Relaxed structures from a DFT study of Mg on Si's site in Si (Fd-3m)

They can include metastable forms, forms that only their symmetry keeps from distorting, and reference structures, such as a clean host or a free molecule. Many lattices were held, and may come from another functional. Learned potentials proposed many of the starting structures, and made any amorphous part.

A supercell with the defect (1 Mg and 215 Si atoms, charge +1, net moment 1 μB), relaxed in HSE06:
216
Lattice="16.3327 0 0 0 0 16.3327 0 -16.3327 0" pbc="T T T"
Si 0.683 -15.648 0.679
Si 6.137 -15.64 0.682
Si 11.557 -15.641 0.676
Si 3.404 -12.931 0.679
Si 8.845 -12.93 0.681
Si 14.289 -12.932 0.68
Si 0.679 -10.216 0.681
Si 6.135 -10.219 0.678
Si 11.552 -10.225 0.688
Si 3.43 -7.504 0.669
Si 8.845 -7.488 0.681
Si 14.252 -7.521 0.698
Mg 0.631 -4.798 0.695
Si 6.132 -4.761 0.678
Si 11.555 -4.765 0.681
Si 3.428 -2.022 0.676
Si 8.845 -2.037 0.679
Si 14.265 -2.02 0.662
Si 4.765 -14.291 2.04
Si 10.202 -14.286 2.046
Si 15.652 -14.29 2.041
Si 2.042 -11.573 2.042
Si 7.487 -11.576 2.046
Si 12.927 -11.575 2.043
Si 4.783 -8.864 2.045
Si 10.2 -8.854 2.044
Si 15.652 -8.86 2.043
Si 7.487 -6.124 2.041
Si 12.907 -6.129 2.044
Si 4.773 -3.399 2.034
Si 10.201 -3.4 2.043
Si 2.044 -0.68 2.031
Si 7.488 -0.676 2.041
Si 12.911 -0.665 2.045
Si 2.184 -6.267 2.2
Si 15.473 -3.257 2.222
Si 3.403 -15.654 3.401
Si 14.295 -15.656 3.399
Si 8.845 -15.65 3.404
Si 0.68 -12.932 3.404
Si 6.122 -12.931 3.404
Si 11.568 -12.933 3.405
Si 3.399 -10.208 3.4
Si 8.843 -10.214 3.407
Si 14.286 -10.214 3.406
Si 0.663 -7.52 3.443
Si 6.128 -7.485 3.402
Si 11.556 -7.494 3.411
Si 8.845 -4.764 3.406
Si 3.441 -4.748 3.438
Si 0.699 -2.02 3.431
Si 6.128 -2.038 3.401
Si 11.564 -2.044 3.403
Si 14.238 -4.79 3.457
Si 2.042 -14.293 4.764
Si 7.484 -14.29 4.764
Si 12.93 -14.295 4.763
Si 4.762 -11.57 4.762
Si 10.207 -11.573 4.766
Si 15.651 -11.574 4.766
Si 2.046 -8.874 4.794
Si 7.485 -8.851 4.766
Si 12.927 -8.849 4.766
Si 4.792 -6.13 4.792
Si 10.199 -6.128 4.77
Si 15.649 -6.128 4.788
Si 2.043 -3.407 4.78
Si 7.488 -3.401 4.765
Si 12.891 -3.398 4.803
Si 4.763 -0.681 4.762
Si 10.206 -0.677 4.765
Si 15.649 -0.664 4.785
Si 6.125 -15.65 6.124
Si 11.571 -15.655 6.123
Si 0.685 -15.642 6.137
Si 3.403 -12.931 6.122
Si 8.844 -12.932 6.126
Si 14.289 -12.935 6.125
Si 0.674 -10.226 6.143
Si 6.12 -10.209 6.124
Si 11.565 -10.211 6.127
Si 3.402 -7.485 6.13
Si 8.843 -7.491 6.13
Si 14.283 -7.493 6.138
Si 0.68 -4.764 6.138
Si 6.142 -4.758 6.142
Si 11.545 -4.774 6.149
Si 3.406 -2.037 6.131
Si 8.848 -2.039 6.125
Si 14.292 -2.045 6.131
Si 4.766 -14.288 7.483
Si 10.208 -14.291 7.484
Si 15.649 -14.288 7.491
Si 2.048 -11.577 7.493
Si 7.485 -11.569 7.486
Si 12.929 -11.571 7.486
Si 10.206 -8.851 7.488
Si 15.65 -8.852 7.494
Si 4.765 -8.849 7.489
Si 2.043 -6.126 7.492
Si 7.491 -6.131 7.495
Si 12.925 -6.127 7.495
Si 4.767 -3.401 7.491
Si 10.199 -3.397 7.497
Si 15.651 -3.402 7.494
Si 2.043 -0.677 7.49
Si 7.486 -0.678 7.484
Si 12.929 -0.678 7.489
Si 8.847 -15.652 8.846
Si 14.291 -15.65 8.848
Si 3.406 -15.647 8.845
Si 0.679 -12.93 8.847
Si 6.125 -12.928 8.846
Si 11.57 -12.931 8.848
Si 3.405 -10.21 8.848
Si 8.845 -10.209 8.848
Si 0.68 -7.489 8.85
Si 6.125 -7.49 8.849
Si 3.406 -4.763 8.849
Si 8.845 -4.764 8.848
Si 14.287 -4.763 8.85
Si 0.682 -2.037 8.848
Si 6.128 -2.038 8.848
Si 11.57 -2.039 8.848
Si 14.289 -10.212 8.852
Si 11.566 -7.491 8.851
Si 2.048 -14.282 10.202
Si 7.486 -14.289 10.206
Si 12.932 -14.291 10.21
Si 4.766 -11.568 10.208
Si 10.208 -11.568 10.208
Si 15.649 -11.577 10.207
Si 12.927 -8.851 10.21
Si 2.043 -8.85 10.208
Si 7.485 -8.849 10.21
Si 4.768 -6.125 10.206
Si 10.199 -6.13 10.202
Si 15.651 -6.124 10.206
Si 2.045 -3.398 10.205
Si 7.495 -3.396 10.201
Si 12.928 -3.4 10.207
Si 4.769 -0.673 10.204
Si 10.21 -0.679 10.208
Si 15.654 -0.676 10.206
Si 11.57 -15.651 11.57
Si 0.681 -15.638 11.555
Si 6.126 -15.649 11.568
Si 3.405 -12.927 11.569
Si 8.847 -12.929 11.569
Si 14.292 -12.932 11.573
Si 0.684 -10.22 11.559
Si 6.124 -10.207 11.569
Si 11.57 -10.209 11.573
Si 3.405 -7.486 11.567
Si 8.845 -7.488 11.569
Si 14.291 -7.485 11.566
Si 0.683 -4.762 11.561
Si 6.143 -4.766 11.551
Si 11.551 -4.757 11.553
Si 3.409 -2.038 11.562
Si 8.848 -2.037 11.567
Si 14.291 -2.038 11.564
Si 4.767 -14.287 12.926
Si 10.21 -14.29 12.93
Si 15.656 -14.291 12.93
Si 2.043 -11.57 12.93
Si 7.485 -11.568 12.928
Si 12.931 -11.57 12.931
Si 15.649 -8.865 12.91
Si 4.763 -8.844 12.931
Si 10.205 -8.85 12.928
Si 2.046 -6.116 12.923
Si 7.487 -6.124 12.927
Si 12.903 -6.129 12.903
Si 4.795 -3.392 12.899
Si 10.203 -3.401 12.927
Si 15.659 -3.399 12.919
Si 2.051 -0.66 12.906
Si 7.491 -0.673 12.925
Si 12.932 -0.681 12.93
Si 14.294 -15.652 14.29
Si 3.406 -15.649 14.287
Si 8.847 -15.647 14.289
Si 0.682 -12.931 14.289
Si 6.125 -12.929 14.29
Si 11.573 -12.931 14.291
Si 3.402 -10.207 14.291
Si 8.848 -10.209 14.291
Si 14.295 -10.209 14.295
Si 0.692 -7.507 14.264
Si 6.127 -7.484 14.289
Si 11.564 -7.485 14.291
Si 3.439 -4.759 14.255
Si 8.845 -4.762 14.287
Si 14.255 -4.747 14.252
Si 0.686 -2.022 14.265
Si 6.134 -2.038 14.286
Si 11.561 -2.037 14.288
Si 15.489 -6.272 15.502
Si 2.152 -3.31 15.542
Si 2.045 -14.29 15.648
Si 7.491 -14.284 15.647
Si 10.202 -11.578 15.648
Si 12.901 -8.873 15.648
Si 4.772 -6.115 15.648
Si 10.2 -6.127 15.649
Si 7.49 -3.399 15.649
Si 4.788 -0.66 15.642
Si 15.664 -0.678 15.65
Si 12.932 -14.293 15.652
Si 4.764 -11.57 15.652
Si 15.652 -11.574 15.652
Si 2.038 -8.852 15.658
Si 7.486 -8.848 15.651
Si 12.911 -3.407 15.652
Si 10.203 -0.676 15.651
